Relaxed structures: I-42d CaGeN2(110) on P-4m2 Ga2AsP(100) [zincblende (110)]

3 cells of CaGeN2(110) on 4 of Ga2AsP(100), with [1-10] along [010]; the film is strained by +4.9% and +1.8% in the plane and −3.5% along its normal. The learned potential PET-MAD placed the film on the substrate, for up to three pairs of terminations. DFT then relaxed up to 6 Å on each side of the interface, with the rest of the substrate held and the rest of the film rigid, and the same atoms of each slab alone.

The interface (24 As, 30 Ca, 48 Ga, 30 Ge, 60 N and 24 P atoms), relaxed in r2SCAN+rVV10:
216
Lattice="-7.8245 0 0 -3.9122 -11.1223 0 0 0 56" pbc="T T F"
As -7.824 -10.952 7.578
As -3.912 -10.952 7.578
As -7.824 -5.391 7.578
As -3.912 -5.391 7.578
Ga -9.781 -6.575 8.313
Ga -5.869 -6.575 8.313
Ga -5.869 -1.014 8.313
Ga -1.956 -1.014 8.313
Ga -7.818 -9.688 9.7
Ga -3.906 -9.688 9.7
Ga -7.818 -4.126 9.7
Ga -3.906 -4.126 9.7
P -9.775 -8.339 9.847
P -5.863 -8.339 9.847
P -5.863 -2.777 9.847
P -1.951 -2.777 9.847
As -7.821 -11.084 11.739
As -3.908 -11.084 11.739
As -7.821 -5.523 11.739
As -3.908 -5.523 11.739
Ga -9.776 -6.972 11.797
Ga -5.864 -6.972 11.797
Ga -5.864 -1.411 11.797
Ga -1.952 -1.411 11.797
Ga -7.824 -9.683 13.725
Ga -3.912 -9.683 13.725
P -9.781 -8.342 13.725
P -5.868 -8.342 13.725
Ga -7.824 -4.122 13.725
Ga -3.912 -4.122 13.725
P -5.868 -2.781 13.725
P -1.956 -2.781 13.725
Ga -9.781 -7 15.681
Ga -5.868 -7 15.681
As -7.824 -5.561 15.681
As -3.912 -5.561 15.681
Ga -5.868 -1.439 15.681
Ga -1.956 -1.439 15.681
As -3.912 0 15.681
As 0 0 15.681
Ga -7.824 -9.683 17.637
Ga -3.912 -9.683 17.637
P -9.781 -8.342 17.637
P -5.868 -8.342 17.637
Ga -7.824 -4.122 17.637
Ga -3.912 -4.122 17.637
P -5.868 -2.781 17.637
P -1.956 -2.781 17.637
Ga -9.781 -7 19.593
Ga -5.868 -7 19.593
As -7.824 -5.561 19.593
As -3.912 -5.561 19.593
Ga -5.868 -1.439 19.593
Ga -1.956 -1.439 19.593
As -3.912 0 19.593
As 0 0 19.593
Ga -7.824 -9.683 21.549
Ga -3.912 -9.683 21.549
P -9.781 -8.342 21.549
P -5.868 -8.342 21.549
Ga -7.824 -4.122 21.549
Ga -3.912 -4.122 21.549
P -5.868 -2.781 21.549
P -1.956 -2.781 21.549
Ga -9.781 -7 23.505
Ga -5.868 -7 23.505
As -7.824 -5.561 23.505
As -3.912 -5.561 23.505
Ga -5.868 -1.439 23.505
Ga -1.956 -1.439 23.505
As -3.912 0 23.505
As 0 0 23.505
P -9.793 -8.479 25.349
P -5.867 -8.434 25.424
Ga -7.803 -4.056 25.428
Ga -3.936 -4.037 25.432
Ga -7.808 -9.773 25.527
P -5.877 -2.68 25.46
P -1.95 -2.719 25.524
Ga -3.939 -9.795 25.571
Ga -9.848 -6.991 27.096
As -7.814 -5.708 27.213
As -3.938 -5.591 27.249
Ga -5.812 -7.051 27.297
Ga -5.891 -1.352 27.452
As -7.803 -11.06 27.646
Ga -1.948 -1.452 27.591
As -3.932 -11.027 27.774
Ga -7.793 -4.129 28.96
P -5.857 -2.95 29.126
P -9.742 -7.896 29.173
Ga -7.92 -9.247 29.409
Ga -4.089 -4.46 29.371
P -2.054 -3.196 29.357
P -5.833 -8.063 29.466
Ga -3.744 -9.171 29.675
N -4.212 -5.399 31.015
N -8.03 -9.778 31.232
Ca -5.861 -10.94 31.261
Ge -5.662 -6.459 31.335
Ca -9.734 -6.158 31.386
N -3.516 -9.585 31.669
N -7.395 -5.895 31.699
Ge -1.756 -2.665 31.659
Ca -6.005 -2.321 31.729
N -8.206 -1.534 31.666
Ge -9.61 -10.178 31.884
N -3.52 -2.07 31.986
N -1.569 -4.107 32.841
N -5.312 -7.383 32.925
Ca -7.551 -8.22 33.107
Ca -3.914 -4.384 33.137
Ge -3.832 -8.393 33.232
Ge -7.702 -4.807 33.215
N -5.526 -0.202 33.253
N -9.942 -7.68 33.52
Ge -3.811 -1.014 33.462
N -6.139 -3.879 33.604
Ca -7.841 -0.587 33.643
N -2.289 -0.001 33.645
N -4.162 -9.362 34.809
N -8.054 -5.717 34.825
N -4.143 -2.061 34.951
Ge -9.686 -6.58 35.088
Ca -5.737 -6.35 35.113
Ca -1.874 -2.982 35.085
Ge -5.828 -10.185 35.187
Ca -9.65 -9.904 35.211
Ge -5.827 -2.867 35.158
N -7.416 -9.288 35.411
N -3.466 -5.64 35.378
N -7.49 -2.084 35.504
N -9.382 -7.53 36.701
N -5.47 -3.822 36.701
N -1.558 -0.115 36.701
Ge -7.744 -8.399 36.994
Ca -3.833 -8.297 36.994
Ge -3.832 -4.691 36.994
Ca -7.745 -4.59 36.994
Ge -7.744 -0.984 36.994
Ca -3.833 -0.882 36.994
N -6.107 -7.526 37.284
N -2.195 -3.818 37.284
N -6.107 -0.111 37.284
N -8.065 -9.378 38.561
N -4.153 -5.67 38.561
N -8.065 -1.963 38.561
Ge -9.702 -10.251 38.85
Ca -5.788 -10.151 38.849
Ge -5.789 -6.543 38.85
Ca -9.701 -6.444 38.849
Ge -1.877 -2.836 38.85
Ca -5.788 -2.736 38.849
N -3.515 -9.383 39.139
N -7.427 -5.675 39.139
N -3.515 -1.968 39.139
N -5.47 -7.53 40.412
N -1.558 -3.822 40.412
N -5.47 -0.115 40.412
Ge -3.832 -8.399 40.705
Ca -7.745 -8.297 40.705
Ge -7.745 -4.691 40.705
Ca -3.833 -4.59 40.705
Ge -3.832 -0.984 40.705
Ca -7.745 -0.882 40.705
N -10.02 -7.526 40.994
N -6.107 -3.818 40.994
N -2.195 -0.111 40.994
N -4.153 -9.378 42.272
N -8.065 -5.67 42.272
N -4.153 -1.963 42.272
Ge -5.789 -10.251 42.56
Ca -9.701 -10.151 42.559
Ge -9.702 -6.543 42.56
Ca -5.788 -6.444 42.559
Ge -5.789 -2.836 42.56
Ca -1.876 -2.736 42.559
N -7.427 -9.383 42.85
N -3.515 -5.675 42.85
N -7.427 -1.968 42.85
N -9.373 -7.531 44.117
N -5.461 -3.824 44.117
N -1.549 -0.116 44.117
Ge -7.752 -8.403 44.417
Ca -3.806 -8.204 44.366
Ge -3.84 -4.696 44.417
Ca -7.719 -4.497 44.366
Ge -7.752 -0.989 44.417
Ca -3.806 -0.789 44.366
N -6.114 -7.545 44.675
N -2.201 -3.837 44.675
N -6.114 -0.13 44.675
N -8.069 -9.407 45.984
N -4.157 -5.7 45.984
N -8.069 -1.993 45.984
Ge -9.716 -10.276 46.228
Ge -5.804 -6.569 46.228
Ge -1.891 -2.861 46.228
Ca -5.698 -10.023 46.28
Ca -9.611 -6.316 46.28
Ca -5.698 -2.608 46.28
N -3.458 -9.332 46.49
N -7.371 -5.624 46.49
N -3.458 -1.917 46.49
N -5.545 -7.688 47.714
N -1.633 -3.98 47.714
N -5.545 -0.273 47.714
Ge -3.753 -8.086 47.793
Ge -7.665 -4.379 47.793
Ge -3.753 -0.671 47.793
Ca -7.656 -8.664 48.324
Ca -3.743 -4.956 48.324
Ca -7.656 -1.249 48.324
N -6.375 -10.802 48.421
N -10.287 -7.094 48.421
N -6.374 -3.387 48.421

The strained slab of I-42d CaGeN2(110) alone (30 Ca, 30 Ge and 60 N atoms), relaxed in r2SCAN+rVV10:
120
Lattice="-7.8245 0 0 -3.9122 -11.1223 0 0 0 30.72" pbc="T T F"
N -8.329 -8.954 6.719
N -4.417 -5.245 6.719
N -8.329 -1.539 6.719
Ca -5.697 -10.533 6.826
Ca -9.61 -6.825 6.826
Ca -5.698 -3.117 6.826
Ge -9.624 -9.945 7.347
Ge -5.712 -6.237 7.347
Ge -1.8 -2.53 7.347
N -3.599 -9.554 7.427
N -7.511 -5.847 7.428
N -3.599 -2.139 7.427
N -5.418 -7.478 8.651
N -1.506 -3.771 8.652
N -5.418 -0.064 8.651
Ge -3.853 -8.428 8.907
Ca -7.661 -8.176 8.859
Ge -7.765 -4.721 8.908
Ca -3.749 -4.468 8.859
Ge -3.852 -1.013 8.907
Ca -7.662 -0.761 8.859
N -10.027 -7.558 9.15
N -6.115 -3.851 9.15
N -2.203 -0.143 9.15
N -4.159 -9.404 10.464
N -8.071 -5.697 10.464
N -4.159 -1.99 10.464
Ge -5.799 -10.264 10.719
Ge -9.711 -6.557 10.719
Ge -5.799 -2.849 10.719
Ca -9.676 -10.059 10.776
Ca -5.764 -6.351 10.776
Ca -1.852 -2.644 10.777
N -7.423 -9.393 11.02
N -3.511 -5.686 11.02
N -7.423 -1.978 11.02
N -9.385 -7.536 12.287
N -5.473 -3.829 12.287
N -1.56 -0.121 12.287
Ge -7.747 -8.405 12.579
Ca -3.836 -8.303 12.579
Ge -3.835 -4.698 12.579
Ca -7.748 -4.596 12.579
Ge -7.747 -0.99 12.579
Ca -3.836 -0.889 12.579
N -6.11 -7.532 12.869
N -2.198 -3.825 12.869
N -6.11 -0.117 12.869
N -8.068 -9.384 14.146
N -4.155 -5.677 14.146
N -8.068 -1.97 14.146
Ge -9.704 -10.257 14.435
Ca -5.791 -10.158 14.434
Ca -9.703 -6.45 14.434
Ge -5.792 -6.55 14.435
Ge -1.88 -2.842 14.435
Ca -5.791 -2.743 14.434
N -3.517 -9.389 14.724
N -7.429 -5.682 14.724
N -3.517 -1.974 14.724
N -5.473 -7.536 15.998
N -1.56 -3.829 15.998
N -5.473 -0.121 15.998
Ge -3.835 -8.405 16.29
Ca -7.748 -8.303 16.29
Ge -7.747 -4.698 16.29
Ca -3.835 -4.596 16.29
Ge -3.835 -0.99 16.29
Ca -7.748 -0.889 16.29
N -10.022 -7.532 16.58
N -6.11 -3.825 16.58
N -2.198 -0.117 16.58
N -4.155 -9.384 17.857
N -8.068 -5.677 17.857
N -4.155 -1.97 17.857
Ge -5.792 -10.257 18.146
Ca -9.703 -10.158 18.145
Ge -9.704 -6.55 18.146
Ca -5.791 -6.45 18.145
Ge -5.792 -2.842 18.146
Ca -1.879 -2.743 18.145
N -7.429 -9.389 18.435
N -3.517 -5.682 18.435
N -7.429 -1.974 18.435
N -9.376 -7.538 19.702
N -5.464 -3.83 19.702
N -1.551 -0.123 19.702
Ge -7.755 -8.41 20.003
Ca -3.809 -8.211 19.952
Ge -3.843 -4.703 20.003
Ca -7.721 -4.503 19.952
Ge -7.755 -0.995 20.003
Ca -3.809 -0.796 19.952
N -6.116 -7.551 20.261
N -2.204 -3.844 20.261
N -6.116 -0.137 20.261
N -8.072 -9.414 21.569
N -4.16 -5.707 21.569
N -8.072 -1.999 21.569
Ge -9.718 -10.283 21.813
Ge -5.806 -6.575 21.813
Ge -1.894 -2.868 21.813
Ca -5.701 -10.03 21.865
Ca -9.613 -6.322 21.865
Ca -5.701 -2.615 21.865
N -3.461 -9.338 22.076
N -7.373 -5.631 22.076
N -3.461 -1.923 22.076
N -5.548 -7.694 23.299
N -1.636 -3.987 23.299
N -5.548 -0.279 23.299
Ge -3.755 -8.093 23.379
Ge -7.668 -4.385 23.379
Ge -3.755 -0.678 23.379
Ca -7.658 -8.67 23.91
Ca -3.746 -4.963 23.91
Ca -7.658 -1.255 23.91
N -6.377 -10.808 24.006
N -10.289 -7.101 24.006
N -6.377 -3.393 24.006

The interface (24 As, 30 Ca, 48 Ga, 30 Ge, 60 N and 24 P atoms), relaxed in r2SCAN+rVV10:
216
Lattice="-7.8245 0 0 -3.9122 -11.1223 0 0 0 56" pbc="T T F"
P -9.78 -8.175 7.58
P -5.868 -8.175 7.58
P -5.868 -2.614 7.58
P -1.956 -2.614 7.58
Ga -7.826 -9.314 8.121
Ga -3.914 -9.314 8.121
Ga -7.826 -3.753 8.121
Ga -3.914 -3.753 8.121
Ga -9.775 -7.006 9.648
Ga -5.863 -7.006 9.648
Ga -5.863 -1.445 9.648
Ga -1.951 -1.445 9.648
As -7.82 -5.57 9.692
As -3.907 -5.57 9.692
As -7.82 -0.009 9.692
As -3.908 -0.009 9.692
P -9.779 -8.326 11.649
P -5.867 -8.326 11.649
P -5.867 -2.765 11.649
P -1.955 -2.765 11.649
Ga -7.823 -9.679 11.662
Ga -3.91 -9.679 11.662
Ga -7.823 -4.118 11.662
Ga -3.91 -4.118 11.662
Ga -9.781 -7 13.61
Ga -5.868 -7 13.61
As -7.824 -5.561 13.61
As -3.912 -5.561 13.61
Ga -5.868 -1.439 13.61
Ga -1.956 -1.439 13.61
As -3.912 0 13.61
As 0 0 13.61
Ga -7.824 -9.683 15.566
Ga -3.912 -9.683 15.566
P -9.781 -8.342 15.566
P -5.868 -8.342 15.566
Ga -7.824 -4.122 15.566
Ga -3.912 -4.122 15.566
P -5.868 -2.781 15.566
P -1.956 -2.781 15.566
Ga -9.781 -7 17.522
Ga -5.868 -7 17.522
As -7.824 -5.561 17.522
As -3.912 -5.561 17.522
Ga -5.868 -1.439 17.522
Ga -1.956 -1.439 17.522
As -3.912 0 17.522
As 0 0 17.522
Ga -7.824 -9.683 19.478
Ga -3.912 -9.683 19.478
P -9.781 -8.342 19.478
P -5.868 -8.342 19.478
Ga -7.824 -4.122 19.478
Ga -3.912 -4.122 19.478
P -5.868 -2.781 19.478
P -1.956 -2.781 19.478
Ga -9.781 -7 21.434
Ga -5.868 -7 21.434
As -7.824 -5.561 21.434
As -3.912 -5.561 21.434
Ga -5.868 -1.439 21.434
Ga -1.956 -1.439 21.434
As -3.912 0 21.434
As 0 0 21.434
Ga -7.824 -9.683 23.39
Ga -3.912 -9.683 23.39
P -9.781 -8.342 23.39
P -5.868 -8.342 23.39
Ga -7.824 -4.122 23.39
Ga -3.912 -4.122 23.39
P -5.868 -2.781 23.39
P -1.956 -2.781 23.39
As -7.84 -5.677 25.259
As -3.911 -5.644 25.317
Ga -5.844 -1.365 25.276
Ga -1.979 -1.367 25.327
As -3.906 -11.056 25.427
As -7.826 -11.023 25.359
Ga -9.803 -7.092 25.445
Ga -5.856 -7.065 25.386
Ga -7.889 -4.11 27.042
P -5.856 -2.912 27.058
Ga -3.871 -4.188 27.218
P -1.996 -2.823 27.158
Ga -7.837 -9.601 27.361
Ga -3.894 -9.675 27.498
P -5.847 -8.289 27.457
P -9.78 -8.243 27.622
Ga -5.853 -1.312 28.681
As -3.887 -0.116 29.099
Ga -5.963 -6.666 29.249
As -7.72 -5.11 29.15
Ga -2.154 -1.786 29.272
As -7.957 -0.392 29.282
As -3.895 -5.345 29.392
Ga -9.583 -6.484 29.567
N -2.26 -2.674 30.96
N -6.066 -7.241 31.068
Ca -3.845 -8.293 31.23
Ge -3.687 -3.757 31.349
Ca -7.75 -3.449 31.438
N -9.352 -6.923 31.599
N -10.123 -10.003 31.718
Ge -7.59 -0.001 31.707
Ca -7.936 -10.807 31.787
Ge -7.639 -7.576 31.779
N -5.42 -3.274 31.78
N -5.444 -10.55 32.03
N -3.295 -4.709 32.909
N -7.41 -1.45 32.867
Ca -5.548 -5.627 33.029
Ca -1.937 -1.726 33.142
N -7.449 -8.626 33.226
Ge -9.644 -5.728 33.203
Ge -5.717 -2.151 33.254
Ge -5.738 -9.442 33.462
N -7.938 -5.002 33.513
N -4.235 -8.386 33.611
N -4.15 -1.226 33.631
Ca -9.768 -9.008 33.663
N -9.992 -6.682 34.794
N -6.086 -3.013 34.871
N -6.076 -10.478 34.959
Ge -7.704 -3.902 35.091
Ca -3.765 -3.704 35.104
Ca -7.716 -0.317 35.09
Ge -3.842 -7.492 35.183
Ca -7.655 -7.209 35.193
Ge -3.841 -0.184 35.167
N -5.423 -6.585 35.403
N -1.491 -2.967 35.381
N -9.42 -10.522 35.503
N -3.486 -8.554 36.703
N -7.399 -4.846 36.703
N -3.486 -1.139 36.703
Ge -9.673 -9.422 36.995
Ca -5.761 -9.321 36.996
Ge -5.761 -5.715 36.995
Ca -9.674 -5.613 36.996
Ge -1.849 -2.008 36.995
Ca -5.761 -1.906 36.996
N -8.036 -8.55 37.285
N -4.124 -4.842 37.285
N -8.036 -1.135 37.285
N -9.994 -10.402 38.563
N -6.081 -6.694 38.563
N -2.169 -2.987 38.563
Ge -7.718 -7.567 38.851
Ca -3.805 -7.468 38.85
Ge -3.806 -3.86 38.851
Ca -7.717 -3.76 38.85
Ge -7.718 -0.152 38.851
Ca -3.805 -0.053 38.85
N -5.443 -10.407 39.141
N -9.356 -6.699 39.141
N -5.443 -2.992 39.141
N -7.399 -8.554 40.414
N -3.486 -4.846 40.414
N -7.399 -1.139 40.414
Ge -5.761 -9.422 40.706
Ca -9.674 -9.321 40.706
Ge -9.673 -5.715 40.706
Ca -5.761 -5.613 40.706
Ge -5.761 -2.008 40.706
Ca -1.849 -1.906 40.706
N -4.124 -8.55 40.996
N -8.036 -4.842 40.996
N -4.124 -1.135 40.996
N -6.081 -10.402 42.273
N -9.994 -6.694 42.273
N -6.081 -2.987 42.273
Ge -3.806 -7.567 42.562
Ca -7.717 -7.468 42.561
Ge -7.718 -3.86 42.562
Ca -3.805 -3.76 42.561
Ge -3.806 -0.152 42.562
Ca -7.717 -0.053 42.561
N -9.356 -10.407 42.851
N -5.443 -6.699 42.851
N -1.531 -2.992 42.851
N -3.477 -8.555 44.119
N -7.39 -4.848 44.119
N -3.477 -1.14 44.119
Ge -9.681 -9.427 44.419
Ca -5.735 -9.228 44.368
Ge -5.769 -5.72 44.419
Ca -9.647 -5.521 44.368
Ge -1.857 -2.013 44.419
Ca -5.735 -1.813 44.368
N -8.042 -8.569 44.677
N -4.13 -4.861 44.677
N -8.042 -1.154 44.677
N -9.998 -10.431 45.985
N -6.086 -6.724 45.985
N -2.173 -3.017 45.985
Ge -7.732 -7.593 46.229
Ge -3.82 -3.885 46.229
Ge -7.732 -0.178 46.229
Ca -7.627 -11.047 46.282
Ca -3.715 -7.34 46.282
Ca -7.627 -3.632 46.282
N -5.387 -10.356 46.492
N -9.299 -6.648 46.492
N -5.387 -2.941 46.492
N -7.474 -8.712 47.716
N -3.562 -5.004 47.716
N -7.474 -1.297 47.716
Ge -5.681 -9.11 47.795
Ge -9.594 -5.403 47.795
Ge -5.681 -1.695 47.795
Ca -9.584 -9.688 48.326
Ca -5.672 -5.98 48.326
Ca -1.76 -2.273 48.326
N -4.391 -8.118 48.422
N -8.303 -4.411 48.422
N -4.391 -0.703 48.422
